Relaxed structures from a DFT study of the gas-phase abstraction ZrCl4 + SiH3 → ZrCl3 + SiH3Cl

They can include metastable forms and fragments. Learned potentials proposed many of the starting structures.

The reactants' complex (4 Cl, 3 H, 1 Si and 1 Zr atoms, doublet), relaxed in ωB97X-D3(BJ):
9
pbc="F F F"
Zr 0.321 -0.615 -1.234
Cl 0.85 -1.627 -3.265
Cl 1.884 -1.459 0.278
Cl 0.541 1.673 -1.635
Cl -1.87 -1.282 -0.792
Si -0.362 0.694 1.394
H -1.537 1.556 1.13
H 0.837 1.469 1.789
H -0.663 -0.409 2.335
